Relaxed structures from a DFT study of an adlayer of SiCl on Si-terminated ZrSi2(021) (axes c < a < b)

They can include metastable forms and reference structures, such as a clean host or a free molecule. Learned potentials proposed many of the starting structures, and made any amorphous part.

A slab (Cl5Si41Zr18), relaxed in rev-vdW-DF2 with the first 30 atoms held:
64
Lattice="9.9472 0 0 -3.7619 9.2084 0 0 0 27.5" pbc="T T F"
Si 2.498 0.55 6
Si 4.559 3.619 6
Si 6.621 6.689 6
Si 7.399 1.712 6.352
Si -0.487 4.781 6.352
Si 1.575 7.851 6.352
Zr 9.669 0.187 7.045
Zr 1.783 3.256 7.045
Zr 3.845 6.326 7.045
Zr 4.782 1.242 7.301
Zr 6.844 4.311 7.301
Zr -1.041 7.381 7.301
Si -0.833 2.787 7.993
Si 1.229 5.856 7.993
Si 3.291 8.926 7.993
Si 2.007 0.879 8.345
Si 4.068 3.949 8.345
Si 6.13 7.018 8.345
Si 5.917 2.707 9.291
Si -1.969 5.777 9.291
Si 0.093 8.846 9.291
Si 8.756 0.8 9.642
Si 0.871 3.869 9.642
Si 2.932 6.939 9.642
Zr 3.141 2.345 10.335
Zr 5.202 5.414 10.335
Zr -2.683 8.484 10.335
Zr 6.14 0.33 10.591
Zr 8.202 3.4 10.591
Zr 0.316 6.469 10.591
Si 0.518 1.879 11.254
Si 2.566 4.959 11.282
Si 4.627 8.027 11.282
Si -0.416 9.188 11.649
Si 5.421 3.038 11.655
Si -2.462 6.111 11.655
Si 7.228 1.811 12.621
Si -0.643 4.902 12.621
Si 1.372 7.988 12.642
Si 4.247 6.056 12.785
Si 2.231 3.015 12.924
Si -3.647 9.072 12.924
Zr 4.519 1.41 13.676
Zr 6.558 4.504 13.662
Zr -1.296 7.56 13.675
Zr -0.423 2.512 13.768
Zr 1.687 5.599 13.864
Zr 3.702 8.598 13.864
Si 1.869 0.971 14.509
Si 3.937 4.055 14.556
Si 5.982 7.1 14.556
Si 6.913 2.036 14.985
Si -0.971 5.109 14.985
Si 1.101 8.169 15.007
Si 3.975 6.239 15.576
Si 2.813 2.577 16.089
Si -3.025 8.701 16.089
Si 9.09 1.255 16.203
Si 0.579 3.386 16.202
Cl 3.822 6.341 17.66
Cl 3.726 2.095 17.889
Cl -2.233 8.039 17.889
Cl 8.064 1.297 18.026
Cl 0.154 4.323 18.024

A slab (Cl5Si41Zr18), relaxed in rev-vdW-DF2 with the first 30 atoms held:
64
Lattice="9.9472 0 0 -3.7619 9.2084 0 0 0 27.5" pbc="T T F"
Si 2.498 0.55 6
Si 4.559 3.619 6
Si 6.621 6.689 6
Si 7.399 1.712 6.352
Si -0.487 4.781 6.352
Si 1.575 7.851 6.352
Zr 9.669 0.187 7.045
Zr 1.783 3.256 7.045
Zr 3.845 6.326 7.045
Zr 4.782 1.242 7.301
Zr 6.844 4.311 7.301
Zr -1.041 7.381 7.301
Si -0.833 2.787 7.993
Si 1.229 5.856 7.993
Si 3.291 8.926 7.993
Si 2.007 0.879 8.345
Si 4.068 3.949 8.345
Si 6.13 7.018 8.345
Si 5.917 2.707 9.291
Si -1.969 5.777 9.291
Si 0.093 8.846 9.291
Si 8.756 0.8 9.642
Si 0.871 3.869 9.642
Si 2.932 6.939 9.642
Zr 3.141 2.345 10.335
Zr 5.202 5.414 10.335
Zr -2.683 8.484 10.335
Zr 6.14 0.33 10.591
Zr 8.202 3.4 10.591
Zr 0.316 6.469 10.591
Si 0.506 1.881 11.25
Si 2.563 4.954 11.293
Si 4.637 8.022 11.267
Si -2.477 6.101 11.645
Si -0.38 9.163 11.645
Si 5.407 3.056 11.654
Si -0.676 4.878 12.649
Si 1.454 7.935 12.616
Si 7.218 1.883 12.652
Si 2.18 2.948 12.8
Si -3.599 9.128 12.807
Si 4.278 6.052 12.985
Zr -1.346 7.579 13.618
Zr 4.452 1.425 13.656
Zr 6.567 4.497 13.667
Zr 3.775 8.74 13.836
Zr -0.36 2.47 13.894
Zr 1.633 5.505 13.881
Si 3.941 4.022 14.543
Si 1.812 0.939 14.57
Si 6.029 7.103 14.572
Si 6.763 1.954 15.029
Si -0.95 5.263 15.019
Si 1.066 8.127 14.958
Si 9.628 0.082 15.607
Si 1.926 3.173 15.578
Si 8.325 3.307 16.096
Si 4.714 5.682 16.079
Si 3.101 7.483 16.11
Cl 9.669 0.046 17.695
Cl 1.915 3.314 17.664
Cl 5.23 5.171 18.017
Cl 8.187 3.453 18.141
Cl 2.487 7.83 18.069

A slab (Cl6Si42Zr18), relaxed in rev-vdW-DF2 with the first 30 atoms held:
66
Lattice="9.9472 0 0 -3.7619 9.2084 0 0 0 27.5" pbc="T T F"
Si 2.498 0.55 6
Si 4.559 3.619 6
Si 6.621 6.689 6
Si 7.399 1.712 6.352
Si -0.487 4.781 6.352
Si 1.575 7.851 6.352
Zr 9.669 0.187 7.045
Zr 1.783 3.256 7.045
Zr 3.845 6.326 7.045
Zr 4.782 1.242 7.301
Zr 6.844 4.311 7.301
Zr -1.041 7.381 7.301
Si -0.833 2.787 7.993
Si 1.229 5.856 7.993
Si 3.291 8.926 7.993
Si 2.007 0.879 8.345
Si 4.068 3.949 8.345
Si 6.13 7.018 8.345
Si 5.917 2.707 9.291
Si -1.969 5.777 9.291
Si 0.093 8.846 9.291
Si 8.756 0.8 9.642
Si 0.871 3.869 9.642
Si 2.932 6.939 9.642
Zr 3.141 2.345 10.335
Zr 5.202 5.414 10.335
Zr -2.683 8.484 10.335
Zr 6.14 0.33 10.591
Zr 8.202 3.4 10.591
Zr 0.316 6.469 10.591
Si 0.509 1.879 11.277
Si 2.559 4.956 11.266
Si 4.632 8.029 11.293
Si 5.428 3.006 11.632
Si -2.462 6.128 11.649
Si -0.403 9.15 11.633
Si 7.273 1.816 12.633
Si -0.642 4.916 12.602
Si 1.415 7.959 12.609
Si 2.254 2.992 12.793
Si 4.247 6.061 12.97
Si -3.553 9.136 13.025
Zr 4.479 1.383 13.597
Zr 6.557 4.454 13.612
Zr -1.249 7.517 13.688
Zr 1.658 5.535 13.829
Zr -0.311 2.569 13.885
Zr 3.715 8.646 13.868
Si 3.924 4.005 14.401
Si 5.995 7.086 14.447
Si 1.922 0.909 14.632
Si 6.735 2.039 14.962
Si -0.946 4.973 14.978
Si 1.199 8.111 14.958
Si 1.997 3.164 15.543
Si 8.672 1.426 16.117
Si 6.448 4.941 16.189
Si 5.373 8.327 16.368
Si -2.223 8.662 16.525
Si -1.701 6.357 16.744
Cl 1.837 3.587 17.569
Cl 5.46 4.041 17.779
Cl 4.432 7.411 17.972
Cl 8.398 1.977 18.115
Cl 2.401 0.299 18.229
Cl -0.553 6.073 18.442

A slab (Cl6Si42Zr18), relaxed in rev-vdW-DF2 with the first 30 atoms held:
66
Lattice="9.9472 0 0 -3.7619 9.2084 0 0 0 27.5" pbc="T T F"
Si 2.498 0.55 6
Si 4.559 3.619 6
Si 6.621 6.689 6
Si 7.399 1.712 6.352
Si -0.487 4.781 6.352
Si 1.575 7.851 6.352
Zr 9.669 0.187 7.045
Zr 1.783 3.256 7.045
Zr 3.845 6.326 7.045
Zr 4.782 1.242 7.301
Zr 6.844 4.311 7.301
Zr -1.041 7.381 7.301
Si -0.833 2.787 7.993
Si 1.229 5.856 7.993
Si 3.291 8.926 7.993
Si 2.007 0.879 8.345
Si 4.068 3.949 8.345
Si 6.13 7.018 8.345
Si 5.917 2.707 9.291
Si -1.969 5.777 9.291
Si 0.093 8.846 9.291
Si 8.756 0.8 9.642
Si 0.871 3.869 9.642
Si 2.932 6.939 9.642
Zr 3.141 2.345 10.335
Zr 5.202 5.414 10.335
Zr -2.683 8.484 10.335
Zr 6.14 0.33 10.591
Zr 8.202 3.4 10.591
Zr 0.316 6.469 10.591
Si 0.509 1.879 11.276
Si 2.559 4.956 11.266
Si 4.632 8.029 11.293
Si 5.428 3.007 11.633
Si -2.463 6.128 11.649
Si -0.403 9.149 11.633
Si 7.273 1.816 12.633
Si -0.642 4.916 12.602
Si 1.416 7.959 12.609
Si 2.254 2.991 12.793
Si 4.246 6.062 12.971
Si -3.553 9.135 13.025
Zr 4.48 1.383 13.597
Zr 6.556 4.454 13.613
Zr -1.249 7.518 13.689
Zr 1.658 5.535 13.83
Zr -0.312 2.569 13.884
Zr 3.715 8.645 13.868
Si 3.924 4.005 14.402
Si 5.994 7.088 14.451
Si 1.923 0.908 14.626
Si 6.738 2.039 14.963
Si -0.945 4.971 14.978
Si 1.198 8.111 14.958
Si 1.997 3.158 15.543
Si 8.675 1.43 16.121
Si 6.436 4.933 16.189
Si 5.384 8.334 16.376
Si -2.207 8.65 16.517
Si -1.708 6.34 16.751
Cl 1.831 3.574 17.571
Cl 5.439 4.04 17.777
Cl 4.446 7.421 17.984
Cl 8.395 1.996 18.113
Cl 2.456 0.286 18.202
Cl -0.575 6.051 18.458

A slab (Cl6Si42Zr18), relaxed in rev-vdW-DF2 with the first 30 atoms held:
66
Lattice="9.9472 0 0 -3.7619 9.2084 0 0 0 27.5" pbc="T T F"
Si 2.498 0.55 6
Si 4.559 3.619 6
Si 6.621 6.689 6
Si 7.399 1.712 6.352
Si -0.487 4.781 6.352
Si 1.575 7.851 6.352
Zr 9.669 0.187 7.045
Zr 1.783 3.256 7.045
Zr 3.845 6.326 7.045
Zr 4.782 1.242 7.301
Zr 6.844 4.311 7.301
Zr -1.041 7.381 7.301
Si -0.833 2.787 7.993
Si 1.229 5.856 7.993
Si 3.291 8.926 7.993
Si 2.007 0.879 8.345
Si 4.068 3.949 8.345
Si 6.13 7.018 8.345
Si 5.917 2.707 9.291
Si -1.969 5.777 9.291
Si 0.093 8.846 9.291
Si 8.756 0.8 9.642
Si 0.871 3.869 9.642
Si 2.932 6.939 9.642
Zr 3.141 2.345 10.335
Zr 5.202 5.414 10.335
Zr -2.683 8.484 10.335
Zr 6.14 0.33 10.591
Zr 8.202 3.4 10.591
Zr 0.316 6.469 10.591
Si 2.552 4.945 11.248
Si 0.508 1.883 11.251
Si 4.624 8.036 11.265
Si 5.43 3.028 11.636
Si -2.447 6.126 11.63
Si -0.4 9.16 11.644
Si 7.26 1.814 12.649
Si -0.659 4.896 12.63
Si 1.433 7.953 12.643
Si 2.272 2.929 12.824
Si 4.23 6.039 12.94
Si -3.602 9.133 12.947
Zr 4.502 1.418 13.636
Zr 6.602 4.537 13.597
Zr -1.298 7.563 13.649
Zr 1.67 5.462 13.844
Zr -0.295 2.517 13.86
Zr 3.72 8.65 13.892
Si 5.958 7.074 14.307
Si 3.972 4.043 14.415
Si 1.908 0.925 14.496
Si 6.909 2.313 15.035
Si -0.818 4.997 15.021
Si 1.105 7.889 15.026
Si 2.123 3.07 15.556
Si 5.663 0.617 15.989
Si 8.837 1.291 16.122
Si 7.141 5.511 16.18
Si -2.27 7.822 16.306
Si 5.347 8.182 16.326
Cl 2.212 3.168 17.633
Cl 4.233 7.174 17.756
Cl 6.659 4.488 17.938
Cl 5.589 0.686 18.036
Cl 8.837 1.845 18.123
Cl -1.323 8.436 18.062

A slab (Cl7Si43Zr18), relaxed in rev-vdW-DF2 with the first 30 atoms held:
68
Lattice="9.9472 0 0 -3.7619 9.2084 0 0 0 27.5" pbc="T T F"
Si 2.498 0.55 6
Si 4.559 3.619 6
Si 6.621 6.689 6
Si 7.399 1.712 6.352
Si -0.487 4.781 6.352
Si 1.575 7.851 6.352
Zr 9.669 0.187 7.045
Zr 1.783 3.256 7.045
Zr 3.845 6.326 7.045
Zr 4.782 1.242 7.301
Zr 6.844 4.311 7.301
Zr -1.041 7.381 7.301
Si -0.833 2.787 7.993
Si 1.229 5.856 7.993
Si 3.291 8.926 7.993
Si 2.007 0.879 8.345
Si 4.068 3.949 8.345
Si 6.13 7.018 8.345
Si 5.917 2.707 9.291
Si -1.969 5.777 9.291
Si 0.093 8.846 9.291
Si 8.756 0.8 9.642
Si 0.871 3.869 9.642
Si 2.932 6.939 9.642
Zr 3.141 2.345 10.335
Zr 5.202 5.414 10.335
Zr -2.683 8.484 10.335
Zr 6.14 0.33 10.591
Zr 8.202 3.4 10.591
Zr 0.316 6.469 10.591
Si 0.521 1.878 11.301
Si 2.566 4.962 11.28
Si 4.624 8.026 11.279
Si 5.456 3.03 11.616
Si -2.442 6.081 11.616
Si -0.401 9.178 11.616
Si 7.279 1.803 12.623
Si -0.616 4.858 12.623
Si 1.446 7.937 12.551
Si 2.251 3.003 12.974
Si 4.298 6.021 13.002
Si -3.628 9.059 12.974
Zr 4.509 1.414 13.553
Zr 6.628 4.456 13.6
Zr -1.304 7.57 13.555
Zr 1.641 5.619 13.864
Zr 3.667 8.634 13.863
Zr -0.351 2.464 13.956
Si 6.055 7.04 14.448
Si 1.851 0.983 14.499
Si 4.02 4.01 14.453
Si 0.991 8.244 14.919
Si 6.821 2.06 14.969
Si -1.029 5.185 14.967
Si 3.87 1.041 16.137
Si 8.728 1.092 16.114
Si 0.586 3.789 16.116
Si 2.699 7.096 16.137
Si -1.192 8.316 16.139
Si 2.81 4.662 16.286
Si 4.993 7.911 16.282
Cl 4.601 1.635 17.965
Cl -1.468 7.423 17.971
Cl 1.938 7.611 18.013
Cl 8.085 1.501 18.067
Cl -0.043 4.236 18.065
Cl 3.398 4.575 18.264
Cl 5.3 7.391 18.256

A slab (Cl7Si43Zr18), relaxed in rev-vdW-DF2 with the first 30 atoms held:
68
Lattice="9.9472 0 0 -3.7619 9.2084 0 0 0 27.5" pbc="T T F"
Si 2.498 0.55 6
Si 4.559 3.619 6
Si 6.621 6.689 6
Si 7.399 1.712 6.352
Si -0.487 4.781 6.352
Si 1.575 7.851 6.352
Zr 9.669 0.187 7.045
Zr 1.783 3.256 7.045
Zr 3.845 6.326 7.045
Zr 4.782 1.242 7.301
Zr 6.844 4.311 7.301
Zr -1.041 7.381 7.301
Si -0.833 2.787 7.993
Si 1.229 5.856 7.993
Si 3.291 8.926 7.993
Si 2.007 0.879 8.345
Si 4.068 3.949 8.345
Si 6.13 7.018 8.345
Si 5.917 2.707 9.291
Si -1.969 5.777 9.291
Si 0.093 8.846 9.291
Si 8.756 0.8 9.642
Si 0.871 3.869 9.642
Si 2.932 6.939 9.642
Zr 3.141 2.345 10.335
Zr 5.202 5.414 10.335
Zr -2.683 8.484 10.335
Zr 6.14 0.33 10.591
Zr 8.202 3.4 10.591
Zr 0.316 6.469 10.591
Si 0.505 1.885 11.31
Si 2.57 4.948 11.294
Si 4.638 8.015 11.29
Si 5.414 3.01 11.615
Si -2.446 6.099 11.623
Si -0.4 9.193 11.627
Si -0.62 4.889 12.603
Si 1.42 8.022 12.644
Si 7.208 1.788 12.655
Si 2.19 2.99 12.914
Si 4.271 6.039 12.874
Si -3.632 9.114 12.883
Zr 4.48 1.434 13.614
Zr 6.527 4.479 13.562
Zr -1.339 7.582 13.607
Zr -0.43 2.489 13.884
Zr 1.69 5.668 13.861
Zr 3.753 8.6 13.925
Si 1.811 0.927 14.596
Si 3.91 4.032 14.592
Si 5.97 7.05 14.636
Si -1.101 5.115 14.935
Si 6.922 2.251 15.016
Si 0.907 8.133 15.011
Si 9.367 0.469 15.835
Si 3.485 6.378 15.847
Si 5.584 5.108 15.99
Si -2.409 8.2 16.028
Si 6.177 0.333 16.093
Si 2.514 2.656 16.062
Si 0.854 4.421 16.105
Cl 9.136 1.138 17.809
Cl 6.135 4.604 17.913
Cl 3.146 6.635 17.897
Cl -1.748 7.893 17.956
Cl 5.764 0.599 18.088
Cl 2.916 2.312 18.06
Cl 0.232 4.714 18.06

A slab (Cl7Si43Zr18), relaxed in rev-vdW-DF2 with the first 30 atoms held:
68
Lattice="9.9472 0 0 -3.7619 9.2084 0 0 0 27.5" pbc="T T F"
Si 2.498 0.55 6
Si 4.559 3.619 6
Si 6.621 6.689 6
Si 7.399 1.712 6.352
Si -0.487 4.781 6.352
Si 1.575 7.851 6.352
Zr 9.669 0.187 7.045
Zr 1.783 3.256 7.045
Zr 3.845 6.326 7.045
Zr 4.782 1.242 7.301
Zr 6.844 4.311 7.301
Zr -1.041 7.381 7.301
Si -0.833 2.787 7.993
Si 1.229 5.856 7.993
Si 3.291 8.926 7.993
Si 2.007 0.879 8.345
Si 4.068 3.949 8.345
Si 6.13 7.018 8.345
Si 5.917 2.707 9.291
Si -1.969 5.777 9.291
Si 0.093 8.846 9.291
Si 8.756 0.8 9.642
Si 0.871 3.869 9.642
Si 2.932 6.939 9.642
Zr 3.141 2.345 10.335
Zr 5.202 5.414 10.335
Zr -2.683 8.484 10.335
Zr 6.14 0.33 10.591
Zr 8.202 3.4 10.591
Zr 0.316 6.469 10.591
Si 2.564 4.95 11.25
Si 0.514 1.867 11.274
Si 4.639 8.035 11.296
Si 5.433 3.005 11.62
Si -2.447 6.121 11.624
Si -0.402 9.154 11.64
Si 7.288 1.786 12.614
Si -0.64 4.885 12.585
Si 1.437 7.964 12.629
Si 2.252 2.991 12.776
Si 4.253 6.075 12.959
Si -3.532 9.139 13.048
Zr 4.465 1.428 13.625
Zr 6.552 4.484 13.576
Zr -1.269 7.481 13.647
Zr 1.662 5.484 13.794
Zr -0.302 2.548 13.889
Zr 3.723 8.661 13.908
Si 3.934 4.047 14.377
Si 6.029 7.088 14.47
Si 1.937 0.868 14.771
Si 6.824 2.228 14.96
Si -0.989 4.976 14.951
Si 1.174 7.843 15.023
Si 2.01 3.192 15.512
Si 5.419 0.653 16.007
Si 8.711 1.427 16.153
Si 6.617 5.113 16.164
Si 5.318 8.316 16.373
Si -1.598 6.63 16.618
Si -2.337 8.841 16.764
Cl 2.022 3.52 17.564
Cl 5.652 4.168 17.751
Cl 4.383 7.397 17.974
Cl 5.391 0.568 18.054
Cl 8.526 2.083 18.119
Cl -0.235 6.252 18.149
Cl 1.79 0.348 18.686

A slab (Cl8Si44Zr18), relaxed in rev-vdW-DF2 with the first 30 atoms held:
70
Lattice="9.9472 0 0 -3.7619 9.2084 0 0 0 27.5" pbc="T T F"
Si 2.498 0.55 6
Si 4.559 3.619 6
Si 6.621 6.689 6
Si 7.399 1.712 6.352
Si -0.487 4.781 6.352
Si 1.575 7.851 6.352
Zr 9.669 0.187 7.045
Zr 1.783 3.256 7.045
Zr 3.845 6.326 7.045
Zr 4.782 1.242 7.301
Zr 6.844 4.311 7.301
Zr -1.041 7.381 7.301
Si -0.833 2.787 7.993
Si 1.229 5.856 7.993
Si 3.291 8.926 7.993
Si 2.007 0.879 8.345
Si 4.068 3.949 8.345
Si 6.13 7.018 8.345
Si 5.917 2.707 9.291
Si -1.969 5.777 9.291
Si 0.093 8.846 9.291
Si 8.756 0.8 9.642
Si 0.871 3.869 9.642
Si 2.932 6.939 9.642
Zr 3.141 2.345 10.335
Zr 5.202 5.414 10.335
Zr -2.683 8.484 10.335
Zr 6.14 0.33 10.591
Zr 8.202 3.4 10.591
Zr 0.316 6.469 10.591
Si 0.518 1.885 11.246
Si 2.558 4.947 11.268
Si 4.617 8.026 11.286
Si 5.438 3.037 11.643
Si -2.472 6.111 11.626
Si -0.392 9.155 11.625
Si 7.258 1.766 12.636
Si -0.676 4.91 12.629
Si 1.447 7.964 12.657
Si 2.232 2.957 12.79
Si 4.255 6.038 12.918
Si -3.584 9.146 12.935
Zr 4.48 1.416 13.597
Zr 6.561 4.5 13.636
Zr -1.292 7.525 13.592
Zr -0.316 2.538 13.845
Zr 1.699 5.485 13.884
Zr 3.724 8.589 14.045
Si 6.043 7.141 14.285
Si 1.895 0.855 14.512
Si 3.946 4.01 14.482
Si 6.903 2.22 14.994
Si -0.822 4.951 15.01
Si 0.984 7.938 15.025
Si 1.982 3 15.566
Si 5.509 0.633 16.029
Si 3.424 6.454 15.953
Si 8.909 1.399 16.139
Si 5.477 5.123 16.237
Si -2.26 8.276 16.24
Si 5.292 8.256 16.404
Si -2.209 5.917 16.638
Cl 1.897 3.016 17.629
Cl 2.235 6.326 17.672
Cl 5.226 3.825 17.858
Cl -1.273 8.966 17.948
Cl 8.592 2.136 18.047
Cl 5.726 0.503 18.059
Cl -1.462 5.52 18.538
Cl 5.116 7.857 18.465

A slab (Cl8Si44Zr18), relaxed in rev-vdW-DF2 with the first 30 atoms held:
70
Lattice="9.9472 0 0 -3.7619 9.2084 0 0 0 27.5" pbc="T T F"
Si 2.498 0.55 6
Si 4.559 3.619 6
Si 6.621 6.689 6
Si 7.399 1.712 6.352
Si -0.487 4.781 6.352
Si 1.575 7.851 6.352
Zr 9.669 0.187 7.045
Zr 1.783 3.256 7.045
Zr 3.845 6.326 7.045
Zr 4.782 1.242 7.301
Zr 6.844 4.311 7.301
Zr -1.041 7.381 7.301
Si -0.833 2.787 7.993
Si 1.229 5.856 7.993
Si 3.291 8.926 7.993
Si 2.007 0.879 8.345
Si 4.068 3.949 8.345
Si 6.13 7.018 8.345
Si 5.917 2.707 9.291
Si -1.969 5.777 9.291
Si 0.093 8.846 9.291
Si 8.756 0.8 9.642
Si 0.871 3.869 9.642
Si 2.932 6.939 9.642
Zr 3.141 2.345 10.335
Zr 5.202 5.414 10.335
Zr -2.683 8.484 10.335
Zr 6.14 0.33 10.591
Zr 8.202 3.4 10.591
Zr 0.316 6.469 10.591
Si 0.518 1.879 11.305
Si 2.564 4.957 11.282
Si 4.628 8.03 11.282
Si 5.44 3.014 11.59
Si -2.433 6.102 11.59
Si -0.385 9.167 11.614
Si 1.474 7.919 12.545
Si 7.275 1.826 12.647
Si -0.639 4.853 12.647
Si 2.251 2.992 12.975
Si 4.281 6.033 12.993
Si -3.619 9.062 12.975
Zr 6.582 4.488 13.489
Zr 4.513 1.419 13.558
Zr -1.307 7.564 13.558
Zr 1.644 5.601 13.873
Zr 3.684 8.638 13.873
Zr -0.346 2.459 13.978
Si 4.029 3.999 14.45
Si 6.069 7.036 14.45
Si 1.864 0.975 14.505
Si 1.007 8.232 14.907
Si 6.774 1.969 15.063
Si -0.961 5.263 15.063
Si 7.05 4.173 15.997
Si 3.868 1.028 16.142
Si 8.826 1.027 16.115
Si 0.687 3.719 16.115
Si 2.713 7.086 16.138
Si -1.189 8.308 16.142
Si 2.859 4.639 16.308
Si 5.034 7.877 16.308
Cl 4.517 1.63 18.002
Cl 6.723 4.392 17.987
Cl -1.501 7.479 18.001
Cl 1.916 7.622 17.994
Cl 8.242 1.393 18.099
Cl 0.127 4.121 18.099
Cl 3.383 4.625 18.311
Cl 5.245 7.397 18.311

A slab (Cl8Si44Zr18), relaxed in rev-vdW-DF2 with the first 30 atoms held:
70
Lattice="9.9472 0 0 -3.7619 9.2084 0 0 0 27.5" pbc="T T F"
Si 2.498 0.55 6
Si 4.559 3.619 6
Si 6.621 6.689 6
Si 7.399 1.712 6.352
Si -0.487 4.781 6.352
Si 1.575 7.851 6.352
Zr 9.669 0.187 7.045
Zr 1.783 3.256 7.045
Zr 3.845 6.326 7.045
Zr 4.782 1.242 7.301
Zr 6.844 4.311 7.301
Zr -1.041 7.381 7.301
Si -0.833 2.787 7.993
Si 1.229 5.856 7.993
Si 3.291 8.926 7.993
Si 2.007 0.879 8.345
Si 4.068 3.949 8.345
Si 6.13 7.018 8.345
Si 5.917 2.707 9.291
Si -1.969 5.777 9.291
Si 0.093 8.846 9.291
Si 8.756 0.8 9.642
Si 0.871 3.869 9.642
Si 2.932 6.939 9.642
Zr 3.141 2.345 10.335
Zr 5.202 5.414 10.335
Zr -2.683 8.484 10.335
Zr 6.14 0.33 10.591
Zr 8.202 3.4 10.591
Zr 0.316 6.469 10.591
Si 0.503 1.889 11.295
Si 2.571 4.954 11.294
Si 4.626 8.044 11.267
Si 5.438 3.031 11.624
Si -2.449 6.083 11.586
Si -0.366 9.169 11.597
Si 7.292 1.813 12.603
Si 1.421 7.909 12.643
Si -0.629 4.89 12.661
Si 2.201 2.901 12.935
Si 4.314 6.092 12.956
Si -3.613 9.09 12.989
Zr 6.588 4.481 13.549
Zr -1.297 7.532 13.488
Zr 4.497 1.423 13.566
Zr 3.677 8.665 13.886
Zr -0.351 2.508 13.98
Zr 1.686 5.483 13.978
Si 3.974 4.089 14.291
Si 6.096 7.059 14.435
Si 1.958 0.81 14.474
Si 6.787 2.081 14.947
Si 1.084 8.332 15.048
Si -1.047 4.96 15.055
Si -0.771 7.084 15.995
Si 1.679 3.75 16.132
Si 5.633 3.819 16.143
Si 2.707 6.813 16.119
Si 8.452 0.916 16.186
Si 3.805 2.305 16.186
Si 0.834 1.524 16.337
Si 4.909 7.686 16.287
Cl 4.203 1.116 17.869
Cl 6.4 4.5 17.948
Cl -1.108 7.148 17.999
Cl 7.673 1.395 18.052
Cl 1.072 4.349 18.054
Cl 2.2 7.384 18.078
Cl 1.048 1.066 18.334
Cl 5.461 7.542 18.265

A slab (Cl8Si44Zr18), relaxed in rev-vdW-DF2 with the first 30 atoms held:
70
Lattice="9.9472 0 0 -3.7619 9.2084 0 0 0 27.5" pbc="T T F"
Si 2.498 0.55 6
Si 4.559 3.619 6
Si 6.621 6.689 6
Si 7.399 1.712 6.352
Si -0.487 4.781 6.352
Si 1.575 7.851 6.352
Zr 9.669 0.187 7.045
Zr 1.783 3.256 7.045
Zr 3.845 6.326 7.045
Zr 4.782 1.242 7.301
Zr 6.844 4.311 7.301
Zr -1.041 7.381 7.301
Si -0.833 2.787 7.993
Si 1.229 5.856 7.993
Si 3.291 8.926 7.993
Si 2.007 0.879 8.345
Si 4.068 3.949 8.345
Si 6.13 7.018 8.345
Si 5.917 2.707 9.291
Si -1.969 5.777 9.291
Si 0.093 8.846 9.291
Si 8.756 0.8 9.642
Si 0.871 3.869 9.642
Si 2.932 6.939 9.642
Zr 3.141 2.345 10.335
Zr 5.202 5.414 10.335
Zr -2.683 8.484 10.335
Zr 6.14 0.33 10.591
Zr 8.202 3.4 10.591
Zr 0.316 6.469 10.591
Si 0.518 1.887 11.244
Si 2.559 4.947 11.268
Si 4.617 8.026 11.286
Si 5.439 3.039 11.644
Si -2.473 6.112 11.628
Si -0.392 9.155 11.624
Si 7.256 1.764 12.634
Si -0.676 4.912 12.631
Si 1.447 7.964 12.658
Si 2.231 2.951 12.792
Si 4.255 6.033 12.921
Si -3.589 9.148 12.931
Zr 4.482 1.414 13.591
Zr 6.566 4.5 13.643
Zr -1.295 7.531 13.594
Zr -0.318 2.537 13.841
Zr 1.701 5.484 13.887
Zr 3.724 8.589 14.046
Si 6.041 7.141 14.279
Si 1.895 0.867 14.502
Si 3.951 4.005 14.484
Si 6.903 2.212 14.993
Si -0.813 4.95 15.012
Si 0.981 7.936 15.027
Si 1.984 3.003 15.57
Si 5.5 0.634 16.029
Si 3.41 6.452 15.963
Si 8.914 1.383 16.132
Si 5.46 5.118 16.243
Si -2.263 8.267 16.225
Si 5.287 8.241 16.404
Si -2.219 5.909 16.626
Cl 1.89 3.024 17.633
Cl 2.231 6.337 17.69
Cl 5.226 3.827 17.872
Cl -1.28 8.965 17.933
Cl 8.59 2.128 18.036
Cl 5.72 0.506 18.06
Cl -1.48 5.511 18.53
Cl 5.122 7.855 18.468

A slab (Cl9Si45Zr18), relaxed in rev-vdW-DF2 with the first 30 atoms held:
72
Lattice="9.9472 0 0 -3.7619 9.2084 0 0 0 27.5" pbc="T T F"
Si 2.498 0.55 6
Si 4.559 3.619 6
Si 6.621 6.689 6
Si 7.399 1.712 6.352
Si -0.487 4.781 6.352
Si 1.575 7.851 6.352
Zr 9.669 0.187 7.045
Zr 1.783 3.256 7.045
Zr 3.845 6.326 7.045
Zr 4.782 1.242 7.301
Zr 6.844 4.311 7.301
Zr -1.041 7.381 7.301
Si -0.833 2.787 7.993
Si 1.229 5.856 7.993
Si 3.291 8.926 7.993
Si 2.007 0.879 8.345
Si 4.068 3.949 8.345
Si 6.13 7.018 8.345
Si 5.917 2.707 9.291
Si -1.969 5.777 9.291
Si 0.093 8.846 9.291
Si 8.756 0.8 9.642
Si 0.871 3.869 9.642
Si 2.932 6.939 9.642
Zr 3.141 2.345 10.335
Zr 5.202 5.414 10.335
Zr -2.683 8.484 10.335
Zr 6.14 0.33 10.591
Zr 8.202 3.4 10.591
Zr 0.316 6.469 10.591
Si 0.509 1.89 11.281
Si 2.569 4.956 11.286
Si 4.628 8.022 11.281
Si 5.471 3.007 11.612
Si -2.45 6.081 11.587
Si -0.37 9.177 11.588
Si 7.33 1.758 12.537
Si -0.611 4.883 12.61
Si 1.433 7.927 12.61
Si 2.204 2.94 12.972
Si 4.297 6.056 12.972
Si -3.606 9.103 13.002
Zr -1.324 7.57 13.468
Zr 4.54 1.416 13.59
Zr 6.591 4.47 13.59
Zr -0.395 2.512 13.871
Zr 1.654 5.57 13.904
Zr 3.709 8.624 13.87
Si 3.987 4.003 14.403
Si 1.955 0.905 14.466
Si 6.087 7.056 14.464
Si 6.927 2.029 14.876
Si -1.125 5.126 15.014
Si 1.013 8.312 15.014
Si -0.832 7.24 16.005
Si 8.623 0.886 16.166
Si 4.771 2.077 16.178
Si 0.694 3.936 16.174
Si 6.07 4.006 16.179
Si 2.8 7.079 16.174
Si 2.917 4.722 16.338
Si 0.939 1.607 16.404
Si 5.049 7.725 16.402
Cl 4.365 1.204 17.987
Cl 7.763 1.463 17.991
Cl 6.727 4.709 17.988
Cl -1.292 7.548 17.962
Cl 0.01 4.441 18.087
Cl 2.075 7.522 18.087
Cl 3.354 4.435 18.349
Cl 1.162 1.319 18.455
Cl 5.401 7.63 18.453
